Relaxed structures from a DFT study of EtOH adsorbed on fluorinated bixbyite Y2O3(111), with 3.1 bridging F per nm²

They can include metastable forms and reference structures, such as a clean host or a free molecule. Learned potentials proposed many of the starting structures, and made any amorphous part.

A slab (C2F12H6O67Y48), relaxed in r2SCAN+rVV10 with the first 43 atoms held:
135
Lattice="14.9658 0 0 -7.4829 12.9608 0 0 0 30" pbc="T T F"
F 4.047 0.017 5.001
F 12.923 3.493 5
F 5.474 9.456 5.006
F 0.049 6.609 5.212
F -1.782 9.61 5.212
F 1.732 9.696 5.212
O 3.622 6.319 5.573
O -3.82 6.661 5.574
O 0.197 12.935 5.573
O 10.936 0.109 5.799
O 9.258 3.16 5.781
O 2.113 3.43 5.799
O 5.593 3.358 5.781
O 7.597 6.435 5.781
O 9.4 9.412 5.8
Y -1.974 5.538 6.064
Y 3.67 8.479 6.064
Y -1.698 11.896 6.064
Y 3.773 2.04 6.223
Y 7.346 2.067 6.154
Y 11.31 2.242 6.223
Y 9.499 5.325 6.154
Y 5.602 5.561 6.154
Y 7.366 8.671 6.223
Y 0 8.637 6.348
Y 1.764 5.469 6.401
Y -3.626 8.694 6.401
Y 1.86 11.75 6.401
Y 0.272 2.369 6.498
Y -5.563 11.536 6.499
Y 5.291 12.004 6.497
O 1.866 0.789 6.745
O 13.347 1.215 6.743
O 7.237 10.947 6.746
O 5.519 0.789 7.097
O 11.52 4.381 7.097
O -0.263 4.499 7.071
O 5.409 7.783 7.095
O 3.713 10.479 7.072
O -3.451 10.934 7.072
O -1.658 7.551 7.281
O 1.77 7.746 7.28
O -0.112 10.617 7.281
O 7.582 2.325 8.294
O 5.706 5.234 8.295
O 9.17 5.408 8.299
O 11.046 1.954 8.458
O 3.649 2.417 8.456
O 7.753 8.588 8.46
O 2.035 5.14 8.61
O -4.038 8.625 8.618
O 2.011 12.152 8.616
O 0.25 2.141 8.72
O -5.748 11.666 8.723
O 5.492 12.101 8.724
Y 2.118 0.929 9.098
Y 13.097 1.363 9.095
Y 7.229 10.66 9.1
Y 5.637 1.334 9.184
Y 10.997 4.218 9.189
Y 5.818 7.412 9.187
Y 0.007 4.318 9.3
Y 7.485 4.322 9.346
Y -3.736 10.794 9.306
Y 3.723 10.798 9.317
Y 9.152 1.236 9.443
Y 3.977 4.415 9.439
Y 9.326 7.31 9.45
Y 1.875 7.261 9.496
Y -2.119 7.708 9.508
Y 0.264 10.951 9.51
O -0.255 6.489 9.876
O 1.973 9.479 9.852
O -1.723 9.935 9.884
O 4.03 0.008 9.998
O 12.946 3.483 9.995
O 5.469 9.469 10.001
O 7.217 0.077 10.159
O 11.31 6.223 10.171
O 3.932 6.667 10.156
O 5.794 3.222 10.364
O 9.283 3.408 10.371
O 7.377 6.335 10.371
O 13.192 0.88 11.332
O 1.649 1.086 11.33
O 7.603 10.983 11.331
O 9.576 0.855 11.524
O 0.28 4.154 11.535
O 3.448 4.225 11.523
O 9.434 7.855 11.533
O -4.006 10.637 11.543
O 3.711 11.111 11.582
O 1.636 7.365 11.833
O 0.279 10.705 11.833
O -1.861 7.856 11.852
Y -0.276 6.27 12.096
Y 2.174 9.511 12.127
Y -1.88 10.073 12.102
Y -1.748 3.171 12.201
Y 5.614 9.854 12.206
Y -3.864 12.892 12.204
Y 7.484 12.956 12.26
Y 7.598 0.006 12.388
Y 3.669 6.354 12.389
Y -3.78 6.612 12.408
Y 11.317 0.184 12.548
Y 9.373 3.083 12.521
Y 5.459 3.305 12.514
Y 7.621 6.579 12.521
Y 1.972 3.08 12.554
Y 9.179 9.707 12.557
O -2.108 5.212 12.804
O 4.057 8.485 12.787
O -1.912 12.193 12.803
O 7.371 2.218 12.869
O 9.38 5.288 12.885
O 5.712 5.465 12.882
O 3.81 1.954 13.062
O 11.368 2.335 13.051
O 7.279 8.683 13.066
F -0.051 2.03 13.401
F 5.744 11.901 13.409
F -5.697 11.985 13.402
F 2.082 5.114 13.647
F -4.077 8.597 13.647
F 1.97 12.462 13.825
O 1.671 9.974 14.439
H 1.767 10.957 14.432
H 1.969 7.386 14.911
H 3.429 9.37 15.364
C 2.355 9.401 15.571
C 1.818 8.01 15.795
H 0.75 8.039 16.021
H 2.176 10.036 16.443
H 2.334 7.532 16.629

A slab (C2F12H6O67Y48), relaxed in r2SCAN+rVV10 with the first 43 atoms held:
135
Lattice="14.9658 0 0 -7.4829 12.9608 0 0 0 30" pbc="T T F"
F 4.047 0.017 5.001
F 12.923 3.493 5
F 5.474 9.456 5.006
F 0.049 6.609 5.212
F -1.782 9.61 5.212
F 1.732 9.696 5.212
O 3.622 6.319 5.573
O -3.82 6.661 5.574
O 0.197 12.935 5.573
O 10.936 0.109 5.799
O 9.258 3.16 5.781
O 2.113 3.43 5.799
O 5.593 3.358 5.781
O 7.597 6.435 5.781
O 9.4 9.412 5.8
Y -1.974 5.538 6.064
Y 3.67 8.479 6.064
Y -1.698 11.896 6.064
Y 3.773 2.04 6.223
Y 7.346 2.067 6.154
Y 11.31 2.242 6.223
Y 9.499 5.325 6.154
Y 5.602 5.561 6.154
Y 7.366 8.671 6.223
Y 0 8.637 6.348
Y 1.764 5.469 6.401
Y -3.626 8.694 6.401
Y 1.86 11.75 6.401
Y 0.272 2.369 6.498
Y -5.563 11.536 6.499
Y 5.291 12.004 6.497
O 1.866 0.789 6.745
O 13.347 1.215 6.743
O 7.237 10.947 6.746
O 5.519 0.789 7.097
O 11.52 4.381 7.097
O -0.263 4.499 7.071
O 5.409 7.783 7.095
O 3.713 10.479 7.072
O -3.451 10.934 7.072
O -1.658 7.551 7.281
O 1.77 7.746 7.28
O -0.112 10.617 7.281
O 7.577 2.321 8.295
O 5.694 5.233 8.299
O 9.158 5.401 8.294
O 11.046 1.948 8.455
O 3.65 2.416 8.46
O 7.748 8.585 8.457
O 2.029 5.148 8.618
O -4.049 8.623 8.616
O 2.012 12.149 8.611
O 0.251 2.145 8.721
O -5.746 11.662 8.725
O 5.5 12.102 8.72
Y 2.117 0.927 9.098
Y 13.099 1.365 9.097
Y 7.233 10.657 9.096
Y 5.636 1.328 9.188
Y 10.99 4.211 9.183
Y 5.811 7.41 9.188
Y 0 4.324 9.305
Y 7.478 4.317 9.347
Y -3.733 10.782 9.318
Y 3.737 10.804 9.3
Y 9.152 1.233 9.438
Y 3.97 4.417 9.45
Y 9.317 7.305 9.442
Y 1.865 7.267 9.507
Y -2.135 7.712 9.512
Y 0.254 10.95 9.497
O -0.263 6.498 9.883
O 1.988 9.491 9.876
O -1.717 9.929 9.856
O 12.941 3.482 9.997
O 5.473 9.465 9.996
O -3.457 12.959 9.997
O 7.227 0.067 10.154
O 11.289 6.209 10.157
O 3.919 6.679 10.171
O 5.789 3.217 10.372
O 9.277 3.403 10.363
O 7.37 6.333 10.37
O 13.198 0.881 11.329
O 1.65 1.09 11.329
O 7.605 10.979 11.333
O 9.583 0.871 11.52
O 0.272 4.169 11.543
O 3.444 4.237 11.533
O 9.435 7.864 11.522
O 3.743 11.122 11.536
O -3.999 10.617 11.585
O -1.929 7.85 11.839
O 0.284 10.689 11.838
O 1.608 7.415 11.851
Y -0.304 6.292 12.101
Y 2.19 9.581 12.095
Y -1.846 10.092 12.132
Y -1.752 3.164 12.203
Y 5.609 9.857 12.201
Y -3.864 12.894 12.199
Y 0.001 -0.001 12.259
Y 3.645 6.376 12.408
Y 11.157 6.571 12.387
Y 0.149 12.958 12.39
Y 9.373 3.071 12.513
Y 5.456 3.304 12.522
Y 7.607 6.572 12.521
Y 11.31 0.164 12.555
Y 1.967 3.091 12.558
Y 9.146 9.704 12.551
O -2.123 5.204 12.802
O 4.021 8.524 12.803
O -1.894 12.242 12.77
O 7.377 2.212 12.883
O 9.357 5.27 12.867
O 5.694 5.474 12.885
O 3.802 1.957 13.07
O 11.367 2.319 13.062
O 7.258 8.673 13.053
F -0.051 2.03 13.402
F 5.748 11.897 13.401
F -5.703 11.983 13.409
F 2.075 5.126 13.648
F 2.011 12.211 13.65
F -4.31 8.408 13.832
H -2.905 8.991 14.445
O -2.036 9.462 14.445
H -3.185 11.871 15.055
H -0.998 10.844 15.507
C -1.906 10.252 15.64
H -4.023 10.56 15.925
C -3.103 11.146 15.866
H -1.751 9.576 16.486
H -2.992 11.695 16.803

A slab (C2F12H6O67Y48), relaxed in r2SCAN+rVV10 with the first 43 atoms held:
135
Lattice="14.9658 0 0 -7.4829 12.9608 0 0 0 30" pbc="T T F"
F 4.047 0.017 5.001
F 12.923 3.493 5
F 5.474 9.456 5.006
F 0.049 6.609 5.212
F -1.782 9.61 5.212
F 1.732 9.696 5.212
O 3.622 6.319 5.573
O -3.82 6.661 5.574
O 0.197 12.935 5.573
O 10.936 0.109 5.799
O 9.258 3.16 5.781
O 2.113 3.43 5.799
O 5.593 3.358 5.781
O 7.597 6.435 5.781
O 9.4 9.412 5.8
Y -1.974 5.538 6.064
Y 3.67 8.479 6.064
Y -1.698 11.896 6.064
Y 3.773 2.04 6.223
Y 7.346 2.067 6.154
Y 11.31 2.242 6.223
Y 9.499 5.325 6.154
Y 5.602 5.561 6.154
Y 7.366 8.671 6.223
Y 0 8.637 6.348
Y 1.764 5.469 6.401
Y -3.626 8.694 6.401
Y 1.86 11.75 6.401
Y 0.272 2.369 6.498
Y -5.563 11.536 6.499
Y 5.291 12.004 6.497
O 1.866 0.789 6.745
O 13.347 1.215 6.743
O 7.237 10.947 6.746
O 5.519 0.789 7.097
O 11.52 4.381 7.097
O -0.263 4.499 7.071
O 5.409 7.783 7.095
O 3.713 10.479 7.072
O -3.451 10.934 7.072
O -1.658 7.551 7.281
O 1.77 7.746 7.28
O -0.112 10.617 7.281
O 7.577 2.322 8.295
O 5.694 5.234 8.298
O 9.158 5.401 8.294
O 11.046 1.948 8.455
O 3.649 2.417 8.461
O 7.748 8.585 8.458
O 2.029 5.148 8.618
O -4.049 8.623 8.616
O 2.011 12.149 8.611
O 0.251 2.145 8.721
O -5.746 11.662 8.725
O 5.5 12.102 8.72
Y 2.117 0.927 9.099
Y 13.099 1.365 9.097
Y 7.232 10.657 9.096
Y 5.635 1.329 9.188
Y 10.99 4.211 9.184
Y 5.811 7.411 9.188
Y 0 4.324 9.305
Y 7.478 4.318 9.346
Y -3.732 10.783 9.318
Y 3.736 10.804 9.3
Y 9.151 1.233 9.439
Y 3.969 4.418 9.45
Y 9.317 7.305 9.442
Y 1.864 7.268 9.507
Y -2.135 7.711 9.511
Y 0.254 10.951 9.496
O -0.263 6.497 9.884
O 1.987 9.492 9.876
O -1.716 9.927 9.853
O 12.941 3.482 9.996
O 5.473 9.466 9.995
O -3.456 12.959 10
O 7.224 0.068 10.155
O 11.289 6.209 10.159
O 3.918 6.68 10.171
O 5.788 3.218 10.372
O 9.276 3.404 10.364
O 7.37 6.333 10.37
O 13.197 0.882 11.33
O 1.649 1.09 11.33
O 7.603 10.981 11.332
O 9.58 0.871 11.522
O 0.271 4.168 11.542
O 3.443 4.24 11.533
O 9.434 7.863 11.523
O 3.741 11.123 11.536
O -3.999 10.615 11.584
O -1.929 7.848 11.839
O 0.283 10.693 11.834
O 1.607 7.417 11.851
Y -0.304 6.291 12.102
Y 2.187 9.583 12.096
Y -1.844 10.088 12.128
Y -1.753 3.164 12.203
Y 5.607 9.858 12.201
Y -3.863 12.893 12.204
Y 0 0 12.26
Y 7.627 -0.001 12.389
Y 3.643 6.378 12.408
Y 11.157 6.573 12.388
Y 9.372 3.072 12.513
Y 5.454 3.307 12.522
Y 7.606 6.572 12.52
Y 9.143 9.706 12.547
Y 11.308 0.165 12.554
Y 1.966 3.092 12.557
O -2.124 5.204 12.801
O 4.019 8.526 12.804
O -1.897 12.234 12.78
O 7.374 2.212 12.882
O 9.357 5.271 12.868
O 5.693 5.476 12.885
O 7.255 8.674 13.05
O 3.802 1.959 13.067
O 11.366 2.32 13.062
F -0.052 2.031 13.402
F 5.747 11.898 13.401
F -5.7 11.981 13.409
F 2.07 5.129 13.645
F 2.008 12.209 13.649
F -4.311 8.424 13.828
H -2.926 9.027 14.426
O -2.038 9.462 14.449
H -0.02 11.094 14.944
H -2.492 11.302 15.298
C -1.959 10.382 15.556
C -0.506 10.675 15.829
H 0.027 9.767 16.117
H -2.437 9.922 16.425
H -0.409 11.403 16.636

A slab (C2F12H6O67Y48), relaxed in r2SCAN+rVV10 with the first 43 atoms held:
135
Lattice="14.9658 0 0 -7.4829 12.9608 0 0 0 30" pbc="T T F"
F 4.047 0.017 5.001
F 12.923 3.493 5
F 5.474 9.456 5.006
F 0.049 6.609 5.212
F -1.782 9.61 5.212
F 1.732 9.696 5.212
O 3.622 6.319 5.573
O -3.82 6.661 5.574
O 0.197 12.935 5.573
O 10.936 0.109 5.799
O 9.258 3.16 5.781
O 2.113 3.43 5.799
O 5.593 3.358 5.781
O 7.597 6.435 5.781
O 9.4 9.412 5.8
Y -1.974 5.538 6.064
Y 3.67 8.479 6.064
Y -1.698 11.896 6.064
Y 3.773 2.04 6.223
Y 7.346 2.067 6.154
Y 11.31 2.242 6.223
Y 9.499 5.325 6.154
Y 5.602 5.561 6.154
Y 7.366 8.671 6.223
Y 0 8.637 6.348
Y 1.764 5.469 6.401
Y -3.626 8.694 6.401
Y 1.86 11.75 6.401
Y 0.272 2.369 6.498
Y -5.563 11.536 6.499
Y 5.291 12.004 6.497
O 1.866 0.789 6.745
O 13.347 1.215 6.743
O 7.237 10.947 6.746
O 5.519 0.789 7.097
O 11.52 4.381 7.097
O -0.263 4.499 7.071
O 5.409 7.783 7.095
O 3.713 10.479 7.072
O -3.451 10.934 7.072
O -1.658 7.551 7.281
O 1.77 7.746 7.28
O -0.112 10.617 7.281
O 7.577 2.32 8.297
O 5.694 5.232 8.298
O 9.161 5.401 8.294
O 11.043 1.948 8.457
O 3.649 2.419 8.463
O 7.75 8.586 8.457
O 2.034 5.147 8.616
O -4.042 8.622 8.617
O 2.003 12.15 8.614
O 0.252 2.14 8.721
O -5.743 11.665 8.725
O 5.499 12.102 8.72
Y 2.119 0.927 9.101
Y 13.098 1.364 9.097
Y 7.234 10.657 9.1
Y 5.632 1.337 9.186
Y 10.991 4.215 9.187
Y 5.816 7.412 9.187
Y 0.001 4.321 9.3
Y 7.479 4.32 9.345
Y -3.728 10.785 9.315
Y 3.734 10.805 9.3
Y 9.151 1.234 9.441
Y 9.323 7.306 9.443
Y 3.97 4.422 9.455
Y 1.867 7.271 9.505
Y -2.121 7.698 9.509
Y 0.241 10.946 9.505
O -0.25 6.486 9.884
O 1.981 9.5 9.874
O -1.724 9.915 9.871
O 4.035 0.006 10.01
O 12.94 3.48 9.994
O 5.473 9.465 9.998
O 7.211 0.069 10.166
O 11.3 6.214 10.165
O 3.924 6.682 10.17
O 5.787 3.224 10.374
O 9.277 3.405 10.367
O 7.37 6.329 10.368
O 13.194 0.88 11.33
O 1.655 1.092 11.335
O 7.603 10.985 11.331
O 9.573 0.866 11.527
O 0.271 4.145 11.527
O 3.441 4.25 11.545
O 9.425 7.855 11.518
O 3.741 11.126 11.533
O -3.995 10.639 11.565
O 1.622 7.428 11.826
O -1.875 7.831 11.841
O 0.251 10.685 11.834
Y -0.262 6.263 12.115
Y 2.178 9.596 12.094
Y -1.893 10.021 12.146
Y -1.757 3.165 12.201
Y 5.615 9.858 12.204
Y -3.863 12.9 12.213
Y -7.482 12.957 12.259
Y 3.643 6.395 12.4
Y -3.787 6.598 12.406
Y 0.141 12.956 12.379
Y 9.371 3.08 12.517
Y 5.455 3.318 12.523
Y 7.615 6.578 12.517
Y 11.311 0.164 12.55
Y 1.96 3.09 12.553
Y 9.177 9.697 12.561
O -2.105 5.206 12.808
O 4.013 8.539 12.813
O 7.372 2.211 12.878
O 9.369 5.281 12.878
O 5.692 5.486 12.886
O -1.906 12.229 12.89
O 3.804 1.968 13.066
O 11.361 2.319 13.059
O 7.269 8.679 13.056
F -0.054 2.032 13.402
F 5.744 11.899 13.401
F -5.695 11.991 13.401
F 1.972 5.179 13.596
F 2 12.181 13.639
F -4.146 8.532 13.654
H 0.409 8.449 14.016
H -1.602 11.22 14.291
O -1.478 10.261 14.536
H 0.496 10.771 14.94
C 0.189 8.637 15.076
C -0.272 10.063 15.277
H -0.588 7.935 15.384
H 1.095 8.428 15.647
H -0.466 10.252 16.337
